Relaxed point defects in Li3YN2 (Ia-3)

Each is one defect in a periodic cell, named by the atoms that it adds and removes. Nearby atoms may have rearranged, and its site needn't be the most stable one. Unless it was free, the lattice is the bulk crystal's, which may come from another functional.

Y in place of one N atom (Li48N31Y17, charge +2, atomic moments summing to 1.1 μB), loosely relaxed in r2SCAN:
96
Lattice="0 0 -10.4421 0 10.4421 0 10.4421 0 0" pbc="T T T"
N 2.598 2.637 -10.396
N 7.695 2.691 -10.391
N 10.423 5.202 -10.42
N 7.956 7.895 -10.299
Li 6.091 1.824 -9.575
Li 3.555 9.628 -9.609
Li 4.021 3.666 -9.353
Li 6.846 6.303 -9.358
Li 8.379 1.19 -9.276
Li 9.246 6.53 -9.313
Y 6.35 9.242 -9.286
Li 1.68 8.54 -9.207
Y 1.264 1.284 -9.132
Y 9.137 3.88 -9.094
Li 1.674 4.018 -9.148
Y 3.977 6.561 -9.129
Y 9.482 9.127 -8.952
Li 6.316 4.064 -8.896
Li 4.023 1.317 -8.846
Li 1.057 6.148 -8.797
N 2.693 10.394 -7.959
N 5.225 2.641 -7.915
N 2.664 5.203 -7.872
N 7.891 5.404 -7.86
N 7.81 10.275 -7.851
N 0.111 2.69 -7.793
N 0.209 7.644 -7.806
N 5.398 7.79 -7.796
Li 7.364 7.656 -7.437
Li 4.116 9.214 -7.074
Li 9.526 1.103 -6.99
Li 1.163 4.095 -6.78
Li 6.155 6.099 -6.85
Y 6.55 1.36 -6.613
Li 3.621 1.034 -6.452
Y 3.947 3.909 -6.535
Li 1.812 6.411 -6.528
Y 1.356 9.2 -6.521
Li 7.078 4.138 -6.44
Y 9.311 6.434 -6.4
Li 1.207 1.752 -6.326
Li 4.168 6.909 -6.251
Li 9.462 3.468 -6.18
Li 6.224 8.943 -6.217
Li 8.703 9.537 -6.184
N 7.87 7.902 -5.389
N 5.246 0.075 -5.287
N 2.618 2.581 -5.265
N 7.851 2.659 -5.277
N 2.692 7.841 -5.293
N 5.267 5.245 -5.223
N 10.438 10.433 -5.207
N 0.046 5.115 -5.113
Li 6.364 3.599 -4.26
Li 9.403 8.699 -4.278
Li 1.72 1.028 -4.198
Li 4.11 1.735 -4.245
Li 3.629 6.334 -4.073
Li 1.298 6.851 -4.148
Li 6.914 9.42 -4.091
Li 8.829 4.152 -3.992
Y 6.621 6.595 -3.961
Y 3.938 9.192 -3.979
Y 9.14 1.354 -3.934
Y 1.397 3.882 -3.832
Li 6.308 1.243 -3.645
Li 1.07 9.321 -3.573
Li 4.234 4.181 -3.536
Li 9.513 6.297 -3.463
N 2.569 0.035 -2.695
N 7.775 0.071 -2.678
N 5.249 2.683 -2.71
N 0.03 7.84 -2.704
N 5.329 7.943 -2.664
N 10.379 2.685 -2.554
N 2.669 5.331 -2.617
N 7.92 5.352 -2.583
Li 1.05 1.218 -1.844
Li 6.208 9.516 -1.833
Li 9.419 4.189 -1.639
Li 4.162 6.548 -1.635
Y 9.081 9.135 -1.527
Y 3.843 1.438 -1.433
Y 6.538 4.011 -1.38
Y 1.333 6.588 -1.285
Li 1.79 9.318 -1.261
Li 6.827 1.159 -1.226
Li 4.161 8.857 -1.197
Li 9.118 1.835 -1.118
Li 3.538 4.296 -1.121
Li 8.843 6.33 -1.099
Li 6.473 6.99 -1.146
Li 1.092 3.565 -0.945
N 5.159 0.124 -0.168
N 2.851 7.864 -0.137
N 5.27 5.292 -0.01

Y in place of one N atom (Li48N31Y17, charge +4), loosely relaxed in r2SCAN:
96
Lattice="0 0 -10.4421 0 10.4421 0 10.4421 0 0" pbc="T T T"
N 2.575 2.637 -10.423
N 7.792 2.6 -10.349
Li 4.09 3.602 -9.461
Li 6.238 1.724 -9.411
Li 1.736 4.177 -9.335
Li 6.776 6.306 -9.267
Li 3.809 9.522 -9.336
Y 3.927 6.52 -9.216
Y 6.658 9.161 -9.203
Y 1.335 1.351 -9.053
Y 9.175 3.901 -9.117
Li 9.021 6.635 -9.119
Li 8.594 1.163 -9.034
Li 6.364 4.01 -8.864
Li 1.025 6.291 -8.875
Li 1.85 8.677 -8.877
Li 4.118 1.237 -8.74
N 5.334 7.802 -7.96
N 0.085 7.876 -8.023
Li 9.339 9.393 -8.022
N 5.228 2.652 -7.918
N 2.6 5.243 -7.921
N 7.91 5.331 -7.854
N 2.642 10.375 -7.869
N 10.424 2.596 -7.761
N 7.78 10.375 -7.61
Li 6.234 6.26 -7.019
Li 1.058 4.107 -6.922
Li 4.204 9.264 -6.911
Li 9.292 1.288 -6.729
Y 3.872 3.89 -6.625
Y 6.426 1.35 -6.502
Li 6.91 4.159 -6.471
Li 1.732 6.358 -6.55
Y 9.166 6.646 -6.473
Li 4.119 6.899 -6.424
Li 6.498 8.771 -6.444
Y 1.326 9.185 -6.442
Li 3.492 1.002 -6.34
Li 1.079 1.756 -6.242
Li 9.278 3.656 -6.237
Li 8.618 9.646 -5.869
N 5.229 5.233 -5.376
N 2.664 7.773 -5.332
N 5.1 10.414 -5.269
N 2.568 2.591 -5.25
N 7.806 2.654 -5.197
N 10.431 5.312 -5.198
N 10.425 10.431 -5.111
N 8 7.953 -4.928
Li 3.556 6.146 -4.371
Li 6.242 3.597 -4.299
Li 1.324 6.771 -4.265
Li 9.749 8.702 -4.279
Li 1.661 1.03 -4.154
Li 6.631 9.593 -4.229
Li 3.962 1.611 -4.119
Li 8.689 4.181 -4.024
Y 6.511 6.491 -4.013
Y 1.28 3.894 -3.929
Y 3.882 9.067 -3.926
Y 9.078 1.348 -3.815
Li 4.072 4.017 -3.684
Li 9.439 6.337 -3.565
Li 6.277 1.4 -3.486
Li 0.979 9.473 -3.188
N 2.696 5.286 -2.806
N 2.65 0.074 -2.675
N 7.569 0.153 -2.636
N 5.122 2.745 -2.648
N 7.865 5.391 -2.566
N 5.488 7.952 -2.563
N 10.402 2.654 -2.531
N 10.35 7.952 -2.319
Y 8.034 8.491 -2.305
Li 4.29 6.322 -1.896
Li 1.159 1.29 -1.792
Li 5.879 9.817 -1.812
Li 9.414 4.117 -1.674
Y 6.571 3.901 -1.362
Y 1.44 6.463 -1.411
Y 3.915 1.387 -1.3
Li 3.625 4.149 -1.335
Li 2.144 9.417 -1.177
Li 6.419 6.718 -1.054
Li 7.008 1.035 -0.98
Li 9.236 1.696 -1.016
Li 1.087 3.523 -0.994
Li 8.931 6.194 -1.047
Li 4.32 8.59 -0.96
N 5.258 5.257 -0.101
N 5.248 0.033 -0.001
N 0.048 5.259 -0.019
N 8.053 7.817 -0.04
N 2.574 7.899 -0.041
Y 10.159 8.54 -0.02

Y in place of one N atom (Li48N31Y17, charge +6), loosely relaxed in r2SCAN:
96
Lattice="0 0 -10.4421 0 10.4421 0 10.4421 0 0" pbc="T T T"
N 5.258 0.008 -10.413
Y 10.149 8.553 -10.356
N 7.766 2.591 -10.285
Li 1.765 4.383 -9.654
Li 4.101 3.604 -9.523
Li 3.682 9.491 -9.535
Li 6.218 1.691 -9.426
Li 6.72 6.22 -9.253
Y 3.918 6.497 -9.211
Y 6.635 9.114 -9.191
Y 9.218 3.902 -9.149
Li 8.959 6.625 -9.086
Li 0.973 6.271 -8.901
Li 1.903 8.629 -8.859
Li 8.614 1.287 -8.842
Li 6.408 3.891 -8.788
Li 4.374 0.864 -8.691
Y 1.828 1.838 -8.611
N 5.086 2.529 -7.956
N 2.536 5.088 -8.03
N 0.098 7.863 -8.038
N 2.679 10.292 -7.957
N 5.374 7.715 -7.936
N 10.282 2.462 -7.766
N 7.934 5.26 -7.83
Li 9.205 9.197 -7.821
N 7.765 10.34 -7.591
Li 6.297 6.228 -7.02
Li 4.144 9.129 -6.97
Li 1.001 4.105 -6.867
Li 9.268 1.099 -6.717
Li 1.829 6.37 -6.668
Y 3.873 3.887 -6.633
Y 6.408 1.344 -6.484
Y 1.329 9.213 -6.483
Y 9.208 6.577 -6.449
Li 4.268 6.897 -6.375
Li 6.468 8.791 -6.429
Li 3.529 0.955 -6.339
Li 9.154 3.528 -6.318
Li 6.92 4.204 -6.346
Li 0.803 1.719 -6.09
Li 8.578 9.617 -5.689
N 2.46 2.534 -5.435
N 5.256 5.223 -5.366
N 2.712 7.775 -5.442
N 5.099 10.4 -5.269
N 7.755 2.638 -5.155
N 0.007 5.268 -5.176
N 10.416 0.002 -5.105
N 8.134 7.891 -4.838
Li 3.609 6.205 -4.395
Li 1.426 6.679 -4.372
Li 6.24 3.581 -4.254
Li 9.927 8.628 -4.277
Li 1.696 1.012 -4.227
Li 3.935 1.675 -4.117
Li 6.548 9.58 -4.135
Y 1.309 3.874 -3.95
Li 8.711 4.149 -4.032
Y 6.528 6.504 -3.992
Y 3.842 9.092 -3.943
Y 9.061 1.353 -3.798
Li 4.169 4.168 -3.688
Li 9.399 6.321 -3.614
Li 6.271 1.427 -3.44
Li 0.887 9.699 -3.168
N 2.69 5.346 -2.895
N 2.617 0.149 -2.685
N 7.582 0.177 -2.568
N 5.069 2.788 -2.648
N 5.49 8.002 -2.603
N 10.341 2.72 -2.524
N 7.866 5.42 -2.517
Y 8.125 8.519 -2.327
N 10.42 8.178 -2.208
Li 4.297 6.313 -1.887
Li 1.298 1.538 -1.76
Li 9.409 4.282 -1.771
Li 5.911 9.793 -1.758
Li 3.527 4.097 -1.462
Y 1.438 6.536 -1.472
Y 3.926 1.376 -1.285
Y 6.549 3.911 -1.34
Li 2.109 9.309 -1.342
Li 9.111 1.924 -1.107
Li 6.442 6.747 -1.071
Li 0.945 3.594 -1.029
Li 8.891 6.215 -0.984
Li 4.344 8.549 -0.998
Li 7.017 0.994 -0.899
N 2.46 2.692 -0.16
N 0.047 5.345 -0.073
N 5.249 5.285 -0.108
N 2.606 7.911 -0.067
N 8.095 7.839 -0.033

Y in place of one N atom (Li48N31Y17, charge -2), loosely relaxed in r2SCAN:
96
Lattice="0 0 -10.4421 0 10.4421 0 10.4421 0 0" pbc="T T T"
N 2.573 2.651 -10.433
N 7.8 7.732 -10.386
N 7.651 2.732 -10.35
Li 6.944 5.877 -9.807
Li 9.523 6.726 -9.581
Li 6.107 1.808 -9.493
Li 4.008 3.65 -9.375
Li 1.462 8.4 -9.419
Li 3.497 9.548 -9.446
Li 8.401 1.206 -9.223
Li 1.665 3.998 -9.199
Y 6.448 9.292 -9.227
Y 1.274 1.254 -9.124
Y 9.144 3.9 -9.093
Y 4.034 6.551 -9.142
Li 4.066 1.264 -8.779
Li 6.32 3.991 -8.81
Li 1.113 6.092 -8.807
Y 9.477 9.124 -8.665
Li 7.307 7.139 -8.386
N 5.193 2.651 -7.876
N 2.679 5.174 -7.915
N 7.775 5.305 -7.882
N 2.754 0.077 -7.813
N 0.095 2.703 -7.772
N 0.346 7.56 -7.799
N 5.388 7.833 -7.801
N 7.81 10.422 -7.699
Li 9.488 1.165 -6.904
Li 4.278 9.364 -6.937
Li 1.142 4.125 -6.81
Li 6.217 6.249 -6.785
Li 1.766 6.437 -6.579
Y 6.533 1.391 -6.523
Y 3.943 3.953 -6.536
Y 9.219 6.524 -6.488
Y 1.426 9.202 -6.532
Li 3.63 1.117 -6.374
Li 7.023 4.187 -6.395
Li 6.594 8.81 -6.428
Li 1.238 1.735 -6.339
Li 4.187 6.998 -6.277
Li 9.434 3.525 -6.191
Li 8.759 9.612 -6.053
N 2.72 7.833 -5.288
N 0.047 0.052 -5.158
N 5.227 0.097 -5.217
N 2.626 2.649 -5.239
N 7.863 2.72 -5.227
N 0.014 5.19 -5.186
N 5.27 5.289 -5.227
N 7.925 7.895 -5.197
Li 1.702 1.053 -4.21
Li 4.056 1.717 -4.174
Li 6.353 3.615 -4.241
Li 1.255 6.919 -4.188
Li 9.4 8.745 -4.167
Li 3.605 6.322 -4.129
Li 6.917 9.466 -4.118
Li 8.807 4.177 -4.028
Y 3.945 9.183 -3.951
Y 9.137 1.37 -3.882
Y 1.343 3.936 -3.864
Y 6.591 6.614 -3.9
Li 4.168 4.161 -3.566
Li 9.453 6.372 -3.581
Li 6.277 1.211 -3.537
Li 1.031 9.41 -3.543
N 2.605 0.081 -2.726
N 5.177 2.679 -2.727
N 2.658 5.339 -2.672
N 0.03 7.851 -2.707
N 7.775 0.072 -2.615
N 10.369 2.739 -2.566
N 7.894 5.29 -2.618
N 5.292 7.94 -2.611
Li 1.054 1.247 -1.829
Li 6.291 9.439 -1.789
Li 9.404 4.211 -1.652
Li 4.078 6.559 -1.652
Y 3.845 1.411 -1.381
Y 6.5 3.933 -1.424
Y 1.301 6.583 -1.309
Y 9.13 9.133 -1.34
Li 1.831 9.342 -1.26
Li 3.508 4.285 -1.151
Li 8.75 6.363 -1.217
Li 6.916 1.037 -1.052
Li 9.118 1.82 -1.071
Li 6.334 7.046 -1.125
Li 4.202 8.873 -1.106
Li 1.04 3.536 -0.951
N 2.893 7.79 -0.158
N 5.154 0.129 -0.063
N 5.207 5.196 -0.072
N 0.018 5.14 -0.02

Y in place of one N atom (Li48N31Y17, charge +3, atomic moments summing to 0.5 μB), loosely relaxed in r2SCAN:
96
Lattice="0 0 -10.4421 0 10.4421 0 10.4421 0 0" pbc="T T T"
N 2.614 2.653 -10.388
N 7.694 2.719 -10.404
N 0.018 5.207 -10.401
N 8.009 7.931 -10.235
Li 6.083 1.846 -9.593
Li 3.549 9.618 -9.605
Li 8.373 1.271 -9.253
Li 4.027 3.679 -9.344
Li 6.87 6.305 -9.348
Li 9.291 6.56 -9.285
Y 6.361 9.278 -9.263
Y 1.274 1.333 -9.214
Li 1.693 4.1 -9.236
Li 1.693 8.544 -9.197
Y 9.138 3.899 -9.1
Y 3.996 6.574 -9.122
Y 9.474 9.16 -8.966
Li 4.006 1.334 -8.866
Li 6.32 4.076 -8.897
Li 1.082 6.181 -8.758
N 2.578 10.369 -7.981
N 5.219 2.633 -7.926
N 2.67 5.195 -7.874
N 7.9 5.401 -7.853
N 7.858 10.34 -7.86
N 0.041 2.591 -7.826
N 0.185 7.678 -7.808
N 5.397 7.826 -7.793
Li 7.377 7.669 -7.455
Li 4.112 9.245 -7.071
Li 9.385 1.197 -6.886
Li 1.189 3.981 -6.829
Li 6.165 6.112 -6.823
Y 6.516 1.341 -6.619
Li 3.561 1.037 -6.467
Y 3.952 3.902 -6.537
Li 7.085 4.121 -6.461
Y 1.363 9.122 -6.479
Li 1.166 1.652 -6.368
Li 1.804 6.291 -6.431
Y 9.309 6.446 -6.402
Li 9.464 3.498 -6.185
Li 4.15 6.908 -6.249
Li 6.184 8.892 -6.17
Li 8.693 9.523 -6.19
N 7.854 7.896 -5.384
N 5.196 0.051 -5.315
N 2.586 2.559 -5.321
N 7.867 2.626 -5.31
N 10.42 10.424 -5.262
N 5.266 5.233 -5.214
N 2.684 7.805 -5.249
N 0.068 5.118 -5.138
Li 4.09 1.727 -4.268
Li 6.374 3.579 -4.276
Li 9.381 8.699 -4.265
Li 1.717 1.019 -4.228
Li 3.628 6.314 -4.061
Li 1.293 6.832 -4.114
Li 6.922 9.386 -4.065
Li 8.846 4.15 -3.985
Y 6.621 6.586 -3.951
Y 3.936 9.175 -3.958
Y 9.143 1.348 -3.942
Y 1.404 3.868 -3.856
Li 6.298 1.224 -3.652
Li 1.076 9.302 -3.563
Li 4.25 4.177 -3.533
Li 9.512 6.304 -3.451
N 2.558 0.042 -2.695
N 7.789 0.066 -2.677
N 5.258 2.668 -2.716
N 0.027 7.849 -2.686
N 10.383 2.682 -2.566
N 2.664 5.308 -2.608
N 7.94 5.357 -2.573
N 5.352 7.954 -2.648
Li 1.049 1.218 -1.886
Li 6.214 9.53 -1.825
Li 9.427 4.192 -1.64
Li 4.182 6.544 -1.628
Y 9.104 9.165 -1.521
Y 3.85 1.441 -1.443
Y 6.539 4.022 -1.388
Y 1.348 6.589 -1.274
Li 1.809 9.313 -1.256
Li 6.834 1.181 -1.243
Li 4.18 8.849 -1.177
Li 9.12 1.857 -1.118
Li 3.56 4.303 -1.122
Li 8.871 6.339 -1.087
Li 6.484 6.992 -1.131
Li 1.117 3.59 -0.993
N 5.153 0.126 -0.16
N 2.856 7.863 -0.123
N 5.29 5.319 -0.013

Y in place of one N atom (Li48N31Y17, charge +1, atomic moments summing to 0.6 μB), loosely relaxed in r2SCAN:
96
Lattice="0 0 -10.4421 0 10.4421 0 10.4421 0 0" pbc="T T T"
N 2.604 2.656 -10.394
N 7.669 2.72 -10.375
N 0.017 5.171 -10.415
N 7.907 7.821 -10.209
Li 6.083 1.825 -9.56
Li 3.549 9.617 -9.58
Li 6.874 6.109 -9.544
Li 4.019 3.663 -9.351
Li 9.372 6.565 -9.383
Li 8.371 1.198 -9.274
Li 1.663 8.537 -9.264
Y 6.363 9.287 -9.27
Li 1.672 4.063 -9.195
Y 1.265 1.299 -9.128
Y 9.145 3.874 -9.091
Y 4.014 6.562 -9.119
Y 9.499 9.155 -8.959
Li 6.323 4.015 -8.873
Li 4.025 1.313 -8.844
Li 1.095 6.172 -8.753
Li 7.382 7.379 -7.954
N 5.21 2.639 -7.899
N 2.666 5.214 -7.861
N 7.858 5.374 -7.87
N 2.71 10.41 -7.935
N 0.082 2.678 -7.771
N 0.191 7.648 -7.794
N 5.401 7.808 -7.795
N 7.813 10.32 -7.82
Li 9.508 1.082 -7.001
Li 4.197 9.281 -7.024
Li 1.165 4.062 -6.795
Li 6.179 6.194 -6.763
Y 6.548 1.358 -6.594
Li 3.609 1.067 -6.457
Y 3.948 3.927 -6.528
Li 1.766 6.368 -6.457
Y 1.368 9.191 -6.52
Li 7.048 4.15 -6.438
Y 9.272 6.458 -6.41
Li 1.175 1.721 -6.311
Li 4.134 6.94 -6.263
Li 6.392 8.86 -6.325
Li 9.438 3.468 -6.183
Li 8.738 9.49 -6.206
N 5.251 0.049 -5.302
N 2.605 2.596 -5.278
N 2.676 7.83 -5.258
N 7.892 7.881 -5.317
N 0.016 0.001 -5.192
N 7.834 2.68 -5.248
N 5.259 5.262 -5.202
N 0.05 5.153 -5.13
Li 6.338 3.609 -4.266
Li 1.712 1.031 -4.201
Li 4.087 1.735 -4.236
Li 9.387 8.733 -4.227
Li 3.606 6.34 -4.069
Li 1.272 6.871 -4.12
Li 6.91 9.431 -4.124
Li 8.82 4.154 -3.981
Y 3.946 9.186 -3.977
Y 9.139 1.353 -3.93
Y 6.608 6.606 -3.921
Y 1.384 3.897 -3.842
Li 6.311 1.259 -3.617
Li 1.072 9.324 -3.567
Li 4.215 4.199 -3.53
Li 9.488 6.336 -3.482
N 2.585 0.048 -2.716
N 7.783 0.067 -2.676
N 5.217 2.692 -2.732
N 0.019 7.851 -2.684
N 10.372 2.699 -2.567
N 2.652 5.334 -2.614
N 7.922 5.348 -2.571
N 5.325 7.954 -2.632
Li 1.037 1.214 -1.835
Li 6.206 9.536 -1.847
Li 9.425 4.2 -1.638
Li 4.135 6.558 -1.613
Y 9.085 9.149 -1.453
Y 3.84 1.446 -1.429
Y 6.523 3.988 -1.398
Y 1.324 6.615 -1.264
Li 6.883 1.114 -1.16
Li 4.178 8.867 -1.175
Li 1.803 9.336 -1.249
Li 9.123 1.835 -1.095
Li 3.535 4.3 -1.12
Li 8.835 6.345 -1.114
Li 6.428 7.026 -1.125
Li 1.094 3.565 -0.958
N 5.153 0.14 -0.164
N 2.896 7.839 -0.134
N 5.253 5.263 -0.035

Y in place of one N atom (Li48N31Y17, charge +5, atomic moments summing to 0.5 μB), loosely relaxed in r2SCAN:
96
Lattice="0 0 -10.4421 0 10.4421 0 10.4421 0 0" pbc="T T T"
N 5.255 0.03 -10.435
Y 10.152 8.515 -10.42
N 7.782 2.587 -10.321
Li 4.068 3.586 -9.46
Li 6.203 1.703 -9.41
Li 3.788 9.517 -9.375
Li 1.735 4.167 -9.34
Li 6.752 6.277 -9.273
Y 3.921 6.51 -9.22
Y 6.648 9.149 -9.197
Y 1.318 1.324 -9.086
Y 9.18 3.91 -9.127
Li 8.993 6.623 -9.112
Li 8.535 1.225 -8.952
Li 1.011 6.273 -8.866
Li 6.369 3.971 -8.845
Li 1.886 8.617 -8.849
Li 4.119 1.197 -8.727
N 5.329 7.79 -7.956
N 0.081 7.887 -8.048
N 5.207 2.624 -7.918
N 2.587 5.227 -7.933
N 7.911 5.32 -7.852
Li 9.278 9.316 -7.924
N 2.624 10.377 -7.893
N 10.421 2.562 -7.791
N 7.784 10.375 -7.614
Li 6.234 6.252 -7.021
Li 1.066 4.081 -6.93
Li 4.194 9.254 -6.919
Li 9.321 1.251 -6.713
Y 3.874 3.891 -6.626
Y 6.429 1.349 -6.495
Li 1.744 6.33 -6.529
Y 9.172 6.635 -6.47
Li 3.504 1.011 -6.359
Li 6.917 4.169 -6.446
Li 4.133 6.906 -6.423
Li 6.478 8.775 -6.429
Y 1.327 9.181 -6.449
Li 1.098 1.746 -6.273
Li 9.272 3.638 -6.246
Li 8.594 9.657 -5.798
N 5.241 5.231 -5.374
N 2.564 2.591 -5.265
N 2.671 7.775 -5.345
N 5.105 10.399 -5.275
N 7.81 2.649 -5.188
N -0.001 5.311 -5.2
N 10.433 10.43 -5.116
N 8.039 7.942 -4.9
Li 3.577 6.152 -4.374
Li 6.239 3.599 -4.294
Li 1.359 6.769 -4.254
Li 9.811 8.664 -4.297
Li 1.686 1.028 -4.204
Li 6.603 9.591 -4.19
Li 3.975 1.628 -4.122
Li 8.677 4.171 -4.021
Y 6.514 6.495 -4.011
Y 1.283 3.896 -3.937
Y 3.874 9.075 -3.926
Y 9.097 1.352 -3.817
Li 4.082 4.031 -3.688
Li 9.435 6.328 -3.583
Li 6.31 1.42 -3.456
Li 0.955 9.543 -3.213
N 2.693 5.296 -2.819
N 2.628 0.099 -2.677
N 7.608 0.171 -2.592
N 5.12 2.75 -2.641
N 7.871 5.399 -2.556
N 5.496 7.975 -2.577
N 10.384 2.68 -2.507
N 10.389 8.013 -2.292
Y 8.078 8.496 -2.33
Li 4.301 6.318 -1.901
Li 1.241 1.403 -1.843
Li 5.912 9.796 -1.781
Li 9.42 4.189 -1.706
Y 6.571 3.908 -1.355
Li 3.619 4.138 -1.359
Y 1.45 6.477 -1.411
Y 3.926 1.374 -1.298
Li 2.132 9.342 -1.27
Li 9.151 1.793 -1.085
Li 6.426 6.746 -1.064
Li 1.06 3.565 -0.991
Li 8.904 6.203 -1.03
Li 4.328 8.585 -0.965
Li 6.989 1.029 -0.946
N 5.255 5.268 -0.113
N 2.533 2.619 -0.01
N 0.028 5.306 -0.021
N 8.063 7.827 -0.043
N 2.584 7.917 -0.043

Y in place of one N atom (Li48N31Y17, charge -1, atomic moments summing to 0.6 μB), loosely relaxed in r2SCAN:
96
Lattice="0 0 -10.4421 0 10.4421 0 10.4421 0 0" pbc="T T T"
N 2.605 2.679 -10.39
N 7.63 2.722 -10.356
N 0.022 5.148 -10.424
N 7.851 7.771 -10.211
Li 6.919 6.005 -9.644
Li 6.071 1.817 -9.538
Li 9.455 6.621 -9.482
Li 3.469 9.604 -9.533
Li 1.533 8.438 -9.39
Li 8.362 1.186 -9.282
Li 4.015 3.667 -9.345
Y 6.357 9.29 -9.258
Li 1.669 4.032 -9.182
Y 1.282 1.281 -9.119
Y 9.149 3.862 -9.087
Y 4.027 6.563 -9.13
Li 6.329 3.994 -8.853
Y 9.501 9.155 -8.896
Li 4.047 1.291 -8.8
Li 1.097 6.124 -8.78
Li 7.337 7.272 -8.135
N 5.21 2.648 -7.875
N 2.68 5.202 -7.876
N 7.823 5.337 -7.864
N 2.76 0.041 -7.845
N 0.224 7.602 -7.804
N 5.406 7.804 -7.779
N 7.791 10.331 -7.779
N 0.111 2.715 -7.737
Li 9.522 1.116 -6.966
Li 4.225 9.306 -6.977
Li 1.165 4.104 -6.787
Li 6.202 6.194 -6.765
Y 6.549 1.359 -6.563
Y 1.394 9.196 -6.552
Y 3.958 3.935 -6.519
Li 1.776 6.418 -6.529
Li 3.639 1.094 -6.405
Li 7.055 4.144 -6.417
Y 9.253 6.462 -6.438
Li 6.476 8.856 -6.374
Li 1.217 1.739 -6.319
Li 4.18 6.958 -6.275
Li 9.457 3.477 -6.162
Li 8.761 9.529 -6.174
N 5.247 0.056 -5.266
N 2.717 7.823 -5.309
N 7.913 7.89 -5.283
N 0.038 0.027 -5.225
N 2.631 2.624 -5.248
N 7.85 2.679 -5.236
N 0.037 5.166 -5.151
N 5.273 5.27 -5.205
Li 1.714 1.045 -4.216
Li 4.07 1.712 -4.186
Li 6.354 3.6 -4.247
Li 1.274 6.923 -4.162
Li 9.413 8.722 -4.228
Li 3.618 6.329 -4.107
Li 6.907 9.442 -4.132
Li 8.841 4.131 -3.967
Y 3.943 9.175 -3.973
Y 9.149 1.336 -3.887
Y 6.613 6.611 -3.92
Y 1.379 3.93 -3.847
Li 6.289 1.23 -3.583
Li 4.204 4.184 -3.541
Li 9.483 6.331 -3.523
Li 0.998 9.432 -3.517
N 2.619 0.074 -2.744
N 7.722 0.06 -2.673
N 5.203 2.694 -2.722
N 0.023 7.826 -2.717
N 10.357 2.776 -2.586
N 2.677 5.348 -2.646
N 7.911 5.338 -2.582
N 5.311 7.941 -2.625
Li 0.972 1.188 -1.87
Li 6.207 9.512 -1.838
Li 9.425 4.238 -1.633
Li 4.113 6.564 -1.628
Y 3.823 1.439 -1.405
Y 6.517 3.972 -1.397
Y 9.119 9.175 -1.447
Y 1.315 6.592 -1.292
Li 1.778 9.376 -1.253
Li 4.166 8.882 -1.154
Li 6.894 1.079 -1.122
Li 9.154 1.855 -1.058
Li 3.512 4.304 -1.118
Li 8.799 6.384 -1.145
Li 6.4 7.055 -1.104
Li 1.045 3.517 -0.931
N 2.897 7.8 -0.152
N 5.121 0.136 -0.124
N 5.238 5.23 -0.035

Y in place of one Li atom (Li47N32Y17, charge +2), relaxed in r2SCAN:
96
Lattice="0 0 -10.4421 0 10.4421 0 10.4421 0 0" pbc="T T T"
N 2.63 2.624 -10.39
N 5.206 5.128 -10.415
N 10.354 5.146 -10.441
N 7.838 7.774 -10.407
N 2.532 7.779 -10.333
Li 8.736 0.95 -9.482
Li 4.327 3.408 -9.52
Li 1.02 8.837 -9.478
Li 6.431 1.663 -9.361
Li 9.383 6.862 -9.377
Li 3.514 9.351 -9.261
Y 1.301 1.162 -9.178
Y 1.56 4.216 -9.177
Li 6.983 6.349 -9.202
Y 8.934 3.845 -9.128
Y 4.027 6.558 -9.115
Y 6.534 9.151 -9.138
Li 4.163 1.131 -8.77
Li 9.315 9.26 -8.816
Li 6.203 4.185 -8.687
Li 1.366 6.875 -8.586
N 7.881 0.093 -7.92
N 5.227 2.622 -7.877
N 0.194 2.8 -7.921
N 2.65 0.015 -7.833
N 7.78 5.22 -7.786
N 5.253 7.862 -7.782
N 10.403 7.927 -7.846
N 2.643 5.429 -7.672
Li 9.406 1.232 -6.943
Li 4.193 9.33 -6.882
Li 6.291 6.424 -6.804
Y 6.551 1.336 -6.553
Li 1.069 4.089 -6.56
Y 3.962 3.934 -6.511
Y 9.131 6.568 -6.538
Y 1.323 9.16 -6.522
Li 8.808 9.42 -6.463
Li 3.585 1.083 -6.39
Li 1.231 1.687 -6.336
Li 9.278 3.665 -6.28
Li 6.903 4.196 -6.323
Li 3.971 6.893 -6.291
Li 6.359 8.78 -6.268
Li 1.642 6.302 -6.202
N 10.437 0.07 -5.304
N 7.859 2.678 -5.272
N 5.219 0.016 -5.237
N 2.602 2.644 -5.245
N 0.005 5.231 -5.199
N 5.249 5.189 -5.172
N 2.561 7.82 -5.156
N 7.813 7.863 -5.24
Li 4.047 1.685 -4.185
Li 6.371 3.543 -4.175
Li 9.276 8.778 -4.201
Li 1.628 1.072 -4.083
Li 8.762 4.176 -4.072
Li 1.126 6.901 -4.112
Li 6.911 9.403 -4.121
Y 9.106 1.316 -3.958
Li 3.553 6.308 -3.977
Y 1.309 3.903 -3.876
Y 6.539 6.538 -3.874
Y 3.914 9.118 -3.904
Li 6.238 1.12 -3.568
Li 4.162 4.059 -3.561
Li 1.102 9.231 -3.597
Li 9.382 6.363 -3.536
N 7.781 10.425 -2.653
N 0.026 2.533 -2.607
N 5.188 2.579 -2.637
N 7.87 5.204 -2.599
N 0.022 7.818 -2.636
N 2.546 10.395 -2.618
N 2.619 5.169 -2.537
N 5.158 7.764 -2.545
Li 0.954 0.963 -1.754
Li 9.389 4 -1.664
Li 6.214 9.257 -1.694
Li 4.148 6.3 -1.636
Y 9.072 9.073 -1.365
Y 3.875 1.253 -1.34
Li 1.245 3.339 -1.255
Y 6.539 3.863 -1.347
Y 1.272 6.494 -1.3
Li 6.85 1.032 -1.203
Li 9.26 1.629 -1.151
Li 3.619 4.104 -1.19
Li 1.613 9.281 -1.227
Li 8.725 6.225 -1.12
Li 6.367 6.857 -1.026
Li 4.008 8.713 -1.04
N 7.828 2.509 -0.078
N 10.417 10.371 -0.058
N 5.168 10.388 -0.026
